Relaxed structures: Au4GeP10

One point defect at a time was put into Au4GeP10: Au vacancy (4-fold site); P-on-Au antisite (4-fold site). The perfect cell has 30 atoms. Its lattice was held, and the atoms relaxed.

Au4GeP10 (R3m), relaxed in r2SCAN (VASP):
{"group": "R3m", "cell": {"a": 7.341, "c": 18.243}, "sites": [["Au", "3a", 0, 0, 0.998], ["Au", "9b", 0.0674, 0.5337, 0.1309], ["Ge", "3a", 0, 0, 0.5802], ["P", "3a", 0, 0, 0.1278], ["P", "9b", 0.0112, 0.5056, 0.995], ["P", "9b", 0.1718, 0.3435, 0.8321], ["P", "9b", 0.1739, 0.3477, 0.9514]]}

Au4GeP10 (R3m), relaxed in PBEsol (VASP):
{"group": "R3m", "cell": {"a": 7.292, "c": 18.183}, "sites": [["Au", "3a", 0, 0, 0.9982], ["Au", "9b", 0.0693, 0.5346, 0.1307], ["Ge", "3a", 0, 0, 0.5808], ["P", "3a", 0, 0, 0.1272], ["P", "9b", 0.0087, 0.5044, 0.9958], ["P", "9b", 0.17, 0.3401, 0.8314], ["P", "9b", 0.1732, 0.3465, 0.9515]]}

A neutral Au vacancy (4-fold site) in Au4GeP10 (R3m), 30-atom cell, relaxed in r2SCAN (VASP):
{"group": "R3m", "cell": {"a": 7.341, "c": 36.486}, "sites": [["Au", "3a", 0, 0, 0.5009], ["Au", "9b", 0.0704, 0.5352, 0.9349], ["Au", "9b", 0.0729, 0.5365, 0.4336], ["Ge", "3a", 0, 0, 0.2097], ["Ge", "3a", 0, 0, 0.707], ["P", "3a", 0, 0, 0.4358], ["P", "3a", 0, 0, 0.9401], ["P", "9b", 0.0047, 0.5024, 0.6898], ["P", "9b", 0.0121, 0.506, 0.5027], ["P", "9b", 0.0158, 0.5079, 0.0034], ["P", "9b", 0.1709, 0.3418, 0.0832], ["P", "9b", 0.1737, 0.3474, 0.5848], ["P", "9b", 0.1738, 0.3476, 0.5248]]}

A neutral Au vacancy (4-fold site) in Au4GeP10 (R3m), 30-atom cell, relaxed in PBEsol (VASP):
{"group": "R3m", "cell": {"a": 7.292, "c": 36.367}, "sites": [["Au", "3a", 0, 0, 0.4993], ["Au", "9b", 0.202, 0.404, 0.3983], ["Au", "9b", 0.2031, 0.4062, 0.8995], ["Ge", "3a", 0, 0, 0.293], ["Ge", "3a", 0, 0, 0.7904], ["P", "3a", 0, 0, 0.0584], ["P", "3a", 0, 0, 0.5642], ["P", "9b", 0.005, 0.5025, 0.2501], ["P", "9b", 0.012, 0.506, 0.7481], ["P", "9b", 0.0134, 0.5067, 0.8085], ["P", "9b", 0.1715, 0.3431, 0.8312], ["P", "9b", 0.172, 0.344, 0.644], ["P", "9b", 0.1735, 0.3469, 0.3304]]}

A neutral P-on-Au antisite (4-fold site) in Au4GeP10 (R3m), 30-atom cell, relaxed in r2SCAN (VASP):
{"group": "R3m", "cell": {"a": 7.341, "c": 36.486}, "sites": [["Au", "3a", 0, 0, 0.5009], ["Au", "9b", 0.0659, 0.533, 0.933], ["Au", "9b", 0.0661, 0.5331, 0.4344], ["Ge", "3a", 0, 0, 0.2089], ["Ge", "3a", 0, 0, 0.7107], ["P", "3a", 0, 0, 0.0191], ["P", "3a", 0, 0, 0.4365], ["P", "3a", 0, 0, 0.9347], ["P", "9b", 0.0075, 0.5038, 0.0006], ["P", "9b", 0.0112, 0.5056, 0.5018], ["P", "9b", 0.1725, 0.3449, 0.0842], ["P", "9b", 0.1735, 0.347, 0.5827], ["P", "9b", 0.1735, 0.347, 0.5233], ["P", "9b", 0.1816, 0.3631, 0.0249]]}

A neutral P-on-Au antisite (4-fold site) in Au4GeP10 (R3m), 30-atom cell, relaxed in PBEsol (VASP):
{"group": "R3m", "cell": {"a": 7.292, "c": 36.367}, "sites": [["Au", "3a", 0, 0, 0.4995], ["Au", "9b", 0.2011, 0.4023, 0.8989], ["Au", "9b", 0.2018, 0.4037, 0.4011], ["Ge", "3a", 0, 0, 0.29], ["Ge", "3a", 0, 0, 0.7924], ["P", "3a", 0, 0, 0.0613], ["P", "3a", 0, 0, 0.5639], ["P", "3a", 0, 0, 0.9722], ["P", "9b", 0.0006, 0.5003, 0.0009], ["P", "9b", 0.0066, 0.5033, 0.2498], ["P", "9b", 0.0117, 0.5058, 0.7496], ["P", "9b", 0.0137, 0.5068, 0.8096], ["P", "9b", 0.0313, 0.5157, 0.3098], ["P", "9b", 0.1715, 0.343, 0.8321]]}
